Relaxed structures from a DFT study of the gas-phase addition MoO2Cl2 + H2 → Mo(OH)2Cl2

They can include metastable forms and fragments. Learned potentials proposed many of the starting structures.

A free molecule (2 Cl, 2 H, 1 Mo and 2 O atoms, triplet), relaxed in ωB97X-D3(BJ):
7
pbc="F F F"
Mo 0.392 -0.174 0.098
Cl 2.626 -0.224 -0.231
Cl -0.302 1.46 -1.316
O -0.618 -1.58 -0.578
H -1.182 -1.44 -1.353
O -0.239 0.547 1.69
H -0.678 1.411 1.69

A free molecule (2 Cl, 2 H, 1 Mo and 2 O atoms, singlet), relaxed in ωB97X-D3(BJ):
7
pbc="F F F"
Mo 0.387 -0.172 0.086
Cl 2.611 -0.28 -0.271
Cl -0.324 1.442 -1.336
O -0.653 -1.579 -0.541
H -1.23 -1.455 -1.308
O -0.189 0.585 1.683
H -0.604 1.46 1.687
